Relaxed point defects in Zn2SnO4 (Imma)

Each is one defect in a periodic cell, named by the atoms that it adds and removes. Nearby atoms may have rearranged, and its site needn't be the most stable one. Unless it was free, the lattice is the bulk crystal's, which may come from another functional.

One interstitial Cu atom (CuO32Sn8Zn16), relaxed in r2SCAN with the lattice free:
57
Lattice="6.0221 6.2508 -0.003 -6.0285 0.002 8.7937 12.084 -12.5318 -17.5716" pbc="T T T"
Zn 15.088 -7.836 -16.352
O 15.072 -6.175 -15.243
O 13.694 -4.704 -13.193
O 10.488 -10.936 -13.11
Zn 12.091 -4.696 -11.937
O 9.066 -9.27 -11.13
Zn 7.566 -7.817 -10.978
Zn 10.57 -7.826 -10.973
O 12.089 -6.373 -10.856
O 12.076 -3.015 -10.871
O 7.462 -10.933 -8.863
O 10.663 -4.696 -8.852
O 7.449 -7.817 -8.781
Sn 12.068 -6.276 -8.818
Sn 6.039 -6.249 -8.755
Sn 12.057 -3.108 -8.835
O 10.649 -1.549 -8.826
Zn 9.073 -1.605 -7.575
Zn 10.337 -4.718 -6.867
O 5.867 -9.347 -6.8
O 6.065 -6.122 -6.709
Zn 4.647 -4.664 -6.486
Zn 7.516 -4.679 -6.547
O 9.015 -3.248 -6.448
O 9.143 0.05 -6.435
Zn 6.043 -7.752 -5.587
Sn 3.039 -9.379 -4.387
O 4.443 -7.818 -4.363
Sn 3.041 -6.262 -4.365
O 4.436 -4.682 -4.391
O 7.656 -1.558 -4.391
O 7.673 1.547 -4.194
Zn 5.981 1.566 -2.92
O 3.045 -6.373 -2.315
O 3.031 -2.991 -2.335
Zn 4.528 -1.551 -2.201
Zn 1.528 -1.542 -2.191
O 6.04 -0.13 -2.01
O 6.026 3.273 -2.009
Zn 2.981 -4.68 -1.285
O 1.413 -4.675 0.02
Sn 0.009 -3.105 0.039
O 1.417 -1.538 0.001
O 4.625 1.574 0.025
O 4.614 4.701 -0.002
Zn 1.918 1.471 1.788
O 0.011 0.151 2.012
O 0.023 -3.192 2.083
O 3.051 3.021 2.338
Zn 0.021 -1.508 3.158
Cu 0.24 1.958 3.369
Sn -2.998 -3.106 4.408
O -1.593 -1.541 4.391
Sn -2.992 0.019 4.391
O 1.621 4.706 4.394
O -2.998 -0.088 6.44
Zn -2.955 1.587 7.488

One interstitial Li atom (LiO40Sn10Zn20), relaxed in r2SCAN with the lattice free:
71
Lattice="0 0 8.7591 -9.0157 3.1305 -13.1386 15.0343 -15.6289 39.4158" pbc="T T T"
O -7.385 1.573 -8.762
Zn -4.821 1.587 -6.253
Zn -6.067 1.568 -3.112
O -3.018 -0.131 -2.381
Sn -5.975 0.014 -0.006
Sn -0.023 0.003 -0.009
O -4.561 1.579 -0.044
Zn -3.002 -1.561 1.241
O -6.051 0.106 2.049
O -2.989 0.173 2.293
Zn 0.021 -1.591 3.14
O -4.407 -1.557 4.346
Sn -3.002 -0.018 4.337
O -1.595 -1.557 4.355
O -3.018 -3.005 6.407
Zn 1.393 -1.557 6.484
Zn -1.536 -1.57 6.576
O -0.03 -3.018 6.696
O -0.036 -0.098 6.702
Sn 0.008 -3.118 8.748
O -1.409 -1.558 8.75
O 1.4 -1.548 8.729
O -1.397 -4.676 8.76
O -0.001 -6.13 10.796
O 0.01 -3.226 10.796
Zn -1.491 -4.68 10.948
Zn 1.499 -4.677 10.948
O 3.009 -3.226 11.087
Sn 3.009 -6.23 13.123
O 1.616 -4.666 13.124
O 4.425 -4.677 13.125
Zn 0.004 -4.678 14.352
O 3.027 -6.351 15.166
Zn 1.545 -7.787 15.335
Zn 2.986 -4.711 16.275
O 4.6 -7.81 17.504
Sn 6.015 -6.257 17.502
Sn 0.001 -6.238 17.508
O 1.406 -4.68 17.519
Zn 3.01 -7.795 18.76
Zn 4.485 -4.693 19.67
O 3.003 -6.134 19.836
Zn 6.038 -7.776 20.654
Sn 3.011 -9.338 21.855
O 1.604 -7.799 21.873
O 4.415 -7.8 21.864
O 3.027 -9.225 23.896
Zn 4.539 -7.794 24.05
O 6.016 -9.26 24.226
O 6.022 -6.353 24.215
O 4.57 -10.935 26.233
O 7.393 -10.93 26.275
Sn 5.983 -9.37 26.271
O 7.409 -7.82 26.262
O 6.077 -12.41 28.324
O 6.06 -9.463 28.326
Zn 7.632 -10.93 28.381
O 9.054 -9.469 28.594
Zn 4.83 -10.943 28.783
Sn 9.048 -12.49 30.648
O 7.625 -10.939 30.626
O 10.433 -10.929 30.647
Zn 6.075 -10.924 31.924
O 8.966 -12.575 32.703
O 12.014 -12.66 32.95
Zn 9.004 -10.896 33.796
O 10.63 -14.059 35.093
O 9.06 -12.389 37.359
Zn 12.029 -14.058 37.944
Li 12.029 -14.058 40.403
O 13.429 -14.057 43.852

One interstitial Co atom (CoO40Sn10Zn20, net moment 2 μB), relaxed in r2SCAN with the lattice free:
71
Lattice="-0.0001 0.022 8.7785 -9.0308 3.1103 -13.1597 15.058 -15.598 39.4634" pbc="T T T"
O -7.4 1.543 -8.791
Zn -4.98 1.514 -6.192
Zn -6.084 1.569 -3.103
O -4.585 1.553 -0.114
Sn -5.988 -0.004 -0.018
Zn -3.001 -1.603 1.217
O -2.968 0.063 2.302
Zn 0.013 -1.633 3.134
Sn -3.004 -0.025 4.334
O -4.413 -1.575 4.353
O -1.587 -1.576 4.371
O -3.038 -3.028 6.407
Zn 1.335 -1.57 6.434
O -3.026 -0.132 6.375
Zn -1.564 -1.582 6.594
O -0.053 -3.035 6.694
O -0.044 -0.103 6.698
Sn 0.011 -3.132 8.745
O -1.399 -1.569 8.748
O 1.411 -1.561 8.724
Sn -0.009 -0.005 8.749
O -1.407 -4.687 8.759
O -0.002 -6.151 10.794
O 0.003 -3.237 10.797
Zn 1.487 -4.667 10.96
O 2.998 -3.209 11.093
Sn 3.012 -6.225 13.145
O 1.613 -4.66 13.139
O 4.427 -4.672 13.138
Zn 0 -4.674 14.365
O 3.039 -6.347 15.193
O 2.911 -3.046 15.2
Zn 1.564 -7.779 15.365
Zn 2.989 -4.718 16.306
O 4.619 -7.803 17.505
Sn 6.04 -6.252 17.521
O 1.395 -4.68 17.539
Zn 3.017 -7.601 18.705
Zn 4.492 -4.65 19.695
O 3.005 -9.165 19.914
O 3 -6.044 19.876
Zn 6.026 -7.781 20.677
Sn 3.017 -9.31 21.927
O 4.434 -7.758 21.936
O 1.594 -7.757 21.951
O 3.041 -9.22 23.955
Zn 4.561 -7.768 24.083
Zn 7.537 -7.805 24.116
O 6.033 -9.255 24.253
O 6.049 -6.341 24.255
O 4.595 -10.965 26.194
O 7.41 -10.933 26.287
Sn 5.99 -9.367 26.3
O 7.419 -7.811 26.296
O 6.148 -12.455 28.332
Zn 7.699 -10.913 28.36
O 6.099 -9.457 28.354
O 9.073 -9.439 28.632
Zn 4.976 -11.006 28.876
Sn 9.058 -12.48 30.677
O 7.629 -10.927 30.657
O 10.435 -10.895 30.673
Sn 9.005 -9.344 30.683
Zn 6.088 -10.902 31.98
O 8.946 -12.558 32.731
Zn 9.045 -10.875 33.838
O 10.658 -14.03 35.132
O 9.088 -12.351 37.406
Zn 12.051 -14.059 38.015
Co 12.04 -13.693 40.73
O 13.444 -14.008 43.906

One interstitial C atom (CO40Sn10Zn20), relaxed in r2SCAN with the lattice free:
71
Lattice="-0.0004 0.0134 8.6727 -9.0281 3.135 -13.004 15.0473 -15.7115 39.0029" pbc="T T T"
O -7.393 1.576 -8.696
Zn -7.507 1.573 -6.529
O -4.433 1.455 -4.418
Sn -8.974 3.118 -4.342
Zn -5.981 1.557 -3.133
O -4.628 1.515 0.047
Zn -2.993 -1.578 1.173
O -6.054 0.088 2.017
Zn -4.532 1.527 2.16
O -3.003 0.073 2.254
Zn 0.025 -1.594 3.09
Sn -2.966 -3.169 4.34
O -4.394 -1.626 4.292
O -1.58 -1.614 4.306
Sn -3 -0.051 4.299
O -2.999 -0.332 6.329
O -2.977 -3.103 6.367
Zn -1.462 -1.636 6.475
O 0.02 -3.05 6.61
O 0.013 -0.11 6.624
O -1.368 -1.575 8.65
O 1.426 -1.59 8.643
O -1.415 -4.709 8.68
Sn 0.011 -3.153 8.652
O -0.038 -6.174 10.715
O 0.024 -3.255 10.687
Zn -1.481 -4.718 10.848
Zn 1.51 -4.711 10.797
O 3.025 -3.251 10.946
O 1.597 -4.715 12.951
O 4.406 -4.715 12.962
Sn 2.988 -3.151 12.985
Zn -0.011 -4.689 14.182
O 3.002 -6.329 14.974
Zn 1.376 -7.639 15.056
Zn 3.004 -4.694 16.109
O 4.678 -7.83 17.349
O 1.382 -4.723 17.329
Zn 3.009 -7.869 18.478
Zn 4.498 -4.779 19.455
O 2.998 -6.181 19.579
Zn 6.022 -7.895 20.421
Sn 3.006 -6.267 21.608
O 1.59 -7.809 21.666
O 4.42 -7.813 21.67
Zn 4.624 -7.646 23.734
O 5.922 -9.32 23.933
O 6.091 -6.349 23.959
O 2.978 -8.832 24.482
O 4.643 -11.09 26.049
O 7.415 -10.995 25.984
Sn 5.982 -9.445 25.974
O 7.423 -7.887 25.962
O 6.081 -12.508 28.023
O 5.999 -9.558 28.018
Zn 7.49 -11.008 28.178
O 8.946 -9.468 28.306
Sn 9.067 -12.569 30.311
O 7.617 -11.012 30.309
O 10.356 -10.931 30.379
Sn 8.973 -9.41 30.361
Zn 5.993 -11.022 31.531
O 9.037 -12.679 32.353
O 12.035 -12.682 32.581
Zn 9.017 -10.994 33.421
Sn 12.037 -12.6 34.585
C 12.036 -12.973 36.769
O 9.116 -12.429 36.939
Zn 12.048 -14.581 37.916
Zn 13.558 -14.197 41.159
O 13.469 -14.24 43.255

One interstitial F atom (FO40Sn10Zn20, net moment 1 μB), relaxed in r2SCAN with the lattice free:
71
Lattice="0.0002 0.0243 8.7371 -9.0169 3.0835 -13.097 15.0295 -15.4872 39.2733" pbc="T T T"
O -7.366 1.54 -8.724
Zn -7.494 1.579 -6.572
Zn -5.982 1.563 -3.128
O -3.022 -0.166 -2.3
Sn -5.996 -0.002 0.009
O -4.561 1.53 0.014
Zn -2.993 -1.562 1.206
O -5.998 0.11 2.059
Zn -4.483 1.55 2.211
O -3.021 0.092 2.311
Zn 0.018 -1.549 3.172
O -4.415 -1.587 4.389
O -1.609 -1.565 4.385
Sn -3.057 -0.029 4.373
O -2.993 -3.022 6.437
Zn -1.488 -1.544 6.558
O 0.047 -2.945 6.678
O 0.018 -0.065 6.678
O -1.272 -4.546 8.747
Sn 0.082 -3.058 8.742
O -1.366 -1.522 8.731
O 1.439 -1.5 8.727
O -0.002 -6.103 10.777
O 0.046 -3.179 10.804
Zn -1.499 -4.638 10.886
Zn 1.508 -4.637 10.904
O 3.023 -3.197 11.057
Sn 2.933 -6.187 13.109
O 4.39 -4.652 13.102
O 1.586 -4.617 13.101
Zn -0.014 -4.607 14.35
O 2.981 -6.306 15.162
Zn 1.519 -7.758 15.277
Zn 3.007 -4.65 16.243
O 4.615 -7.732 17.46
Sn 6.027 -6.213 17.474
O 1.443 -4.631 17.485
Zn 3.035 -7.725 18.694
Zn 4.518 -4.666 19.687
O 2.978 -6.05 19.787
Zn 6.023 -7.767 20.649
Sn 3.044 -9.305 21.825
F 6.027 -9.299 21.826
O 1.58 -7.761 21.843
O 4.301 -7.639 21.844
O 3.041 -9.2 23.871
Zn 4.532 -7.729 23.984
O 6.024 -6.277 24.148
O 6.029 -9.147 24.228
Sn 6.027 -12.386 26.178
O 4.613 -10.868 26.19
O 7.439 -10.866 26.191
Sn 6.027 -9.287 26.194
O 7.441 -7.707 26.198
O 6.031 -12.297 28.241
O 6.026 -9.427 28.161
Zn 4.536 -10.853 28.406
Zn 7.522 -10.845 28.405
O 9.014 -9.374 28.518
Sn 9.121 -12.412 30.543
O 7.753 -10.935 30.545
O 10.475 -10.813 30.546
Sn 9.011 -9.269 30.564
Zn 6.032 -10.808 31.739
O 9.077 -12.525 32.602
O 12.056 -12.496 32.875
Zn 9.019 -10.849 33.695
O 10.611 -13.943 34.904
O 9.074 -12.268 37.227
Zn 12.068 -13.967 38.039
O 13.326 -14.029 43.642

One interstitial Mg atom (MgO40Sn10Zn20), relaxed in r2SCAN with the lattice free:
71
Lattice="-0.0014 -0.0012 8.7925 -9.0358 3.1547 -13.1877 15.0605 -15.7597 39.5659" pbc="T T T"
O -7.439 1.504 -8.777
Zn -7.331 1.509 -6.464
O -4.435 1.507 -4.39
Zn -6.041 1.59 -3.168
O -2.907 -0.08 -2.317
O -4.615 1.519 -0.026
Zn -2.971 -1.658 1.485
O -5.954 0.049 2.004
Zn -4.444 1.499 2.141
O -2.987 0.045 2.393
Zn 0.048 -1.61 3.096
O -1.643 -1.66 4.321
Sn -3.056 -0.06 4.447
Zn -0.967 -1.688 6.128
O -2.86 -3.238 6.473
O 0.136 -3.175 6.734
O 0.096 -0.164 6.713
Zn -3.201 -1.664 7.516
O -1.372 -4.835 8.791
Sn -0.003 -3.24 8.788
O -1.485 -1.671 8.782
O 1.37 -1.646 8.784
Sn -0.051 -0.082 8.767
O -0.138 -3.299 10.841
O 2.861 -3.241 11.103
Zn 0.961 -4.786 11.449
Sn 3.037 -3.204 13.134
O 1.643 -4.819 13.254
O 4.445 -4.808 13.254
Zn -0.046 -4.862 14.473
O 2.995 -6.52 15.18
Zn 2.964 -4.818 16.095
O 4.591 -4.823 17.509
O 4.615 -7.998 17.603
Sn 5.998 -6.429 17.629
O 1.482 -4.808 17.585
Zn 2.992 -8.075 18.817
Zn 3.198 -4.816 18.851
O 2.917 -6.396 19.89
Zn 6.043 -8.075 20.737
Sn 3.057 -6.421 21.918
O 1.615 -7.97 21.966
O 4.435 -7.989 21.966
O 2.981 -9.406 24.022
Zn 7.323 -7.993 24.036
O 8.93 -9.462 24.054
Zn 4.434 -7.98 24.235
O 5.949 -9.456 24.322
O 5.951 -6.53 24.364
O 4.608 -11.107 26.43
O 7.416 -11.139 26.373
Sn 6.045 -9.558 26.376
O 7.438 -7.984 26.353
O 6.003 -12.579 28.403
O 6.031 -9.697 28.426
Zn 10.505 -11.112 28.523
Zn 7.525 -11.119 28.573
O 9.042 -9.653 28.739
Sn 9.017 -12.68 30.771
O 7.642 -11.1 30.769
O 10.445 -11.135 30.757
Sn 9.088 -9.555 30.792
Zn 6.02 -11.09 31.977
O 9.102 -12.791 32.825
O 12.089 -12.848 33.116
Zn 9.026 -11.15 33.947
Sn 12.048 -12.697 35.161
O 9.011 -12.552 37.511
Zn 12.075 -14.171 38.341
Mg 13.578 -14.285 41.79
O 13.45 -14.272 43.928
